Relaxed structures: I41md NbP(001) on Fm-3m ThSe(100)

8 cells of NbP(001) on 5 of ThSe(100), with [110] along [01-3]; the film is strained by −0.6% and −0.6% in the plane and +0.7% along its normal. The learned potential PET-MAD placed the film on the substrate, for up to three pairs of terminations. DFT then relaxed up to 6 Å on each side of the interface, with the rest of the substrate held and the rest of the film rigid, and the same atoms of each slab alone.

The strained slab of I41md NbP(001) alone (40 Nb and 40 P atoms), relaxed in r2SCAN+rVV10:
80
Lattice="4.1905 8.3811 0 -8.3811 4.1905 0 0 0 25.6" pbc="T T F"
Nb -2.556 1.582 6.617
Nb 0.587 2.629 6.617
Nb -6.747 3.677 6.617
Nb -3.604 4.725 6.617
Nb -0.461 5.772 6.617
Nb 2.682 6.82 6.617
Nb -4.651 7.868 6.617
Nb -1.509 8.915 6.617
P -0.461 0.534 7.466
P -4.651 2.629 7.466
P -1.508 3.677 7.466
P 1.634 4.725 7.466
P -5.699 5.772 7.466
P -2.556 6.82 7.466
P 0.587 7.868 7.466
P -3.604 9.963 7.466
Nb -0.984 2.106 9.374
Nb -5.175 4.201 9.374
Nb -2.032 5.249 9.374
Nb 1.111 6.296 9.374
Nb -6.222 7.344 9.374
Nb -3.079 8.392 9.374
Nb 0.063 9.439 9.374
Nb -4.127 11.534 9.374
P -3.08 3.153 10.338
P 0.063 4.201 10.338
P -7.27 5.249 10.338
P -4.127 6.296 10.338
P -0.984 7.344 10.338
P 2.159 8.392 10.338
P -5.175 9.439 10.338
P -2.032 10.487 10.338
Nb -0.46 0.534 12.237
Nb -4.651 2.629 12.237
Nb -1.508 3.677 12.237
Nb 1.635 4.724 12.237
Nb -5.699 5.772 12.237
Nb -2.556 6.82 12.237
Nb 0.587 7.867 12.237
Nb -3.603 9.963 12.237
P -2.555 1.583 13.194
P 0.588 2.63 13.194
P -6.745 3.678 13.194
P -3.602 4.726 13.194
P -0.46 5.773 13.194
P 2.683 6.821 13.194
P -4.65 7.868 13.194
P -1.507 8.916 13.194
Nb -3.074 3.154 15.089
Nb 0.069 4.201 15.089
Nb -7.265 5.249 15.089
Nb -4.122 6.297 15.089
Nb -0.979 7.344 15.089
Nb 2.164 8.392 15.089
Nb -5.169 9.44 15.089
Nb -2.026 10.487 15.089
P -0.979 2.105 16.066
P -5.169 4.2 16.066
P -2.026 5.248 16.066
P 1.117 6.295 16.066
P -6.217 7.343 16.066
P -3.074 8.39 16.066
P 0.069 9.438 16.066
P -4.122 11.533 16.066
Nb -2.546 1.581 18.004
Nb 0.597 2.628 18.004
Nb -6.737 3.676 18.004
Nb -3.594 4.723 18.004
Nb -0.451 5.771 18.004
Nb 2.692 6.819 18.004
Nb -4.641 7.866 18.004
Nb -1.498 8.914 18.004
P -0.454 0.533 18.902
P -4.644 2.628 18.902
P -1.501 3.675 18.902
P 1.642 4.723 18.902
P -5.692 5.771 18.902
P -2.549 6.818 18.902
P 0.594 7.866 18.902
P -3.597 9.961 18.902
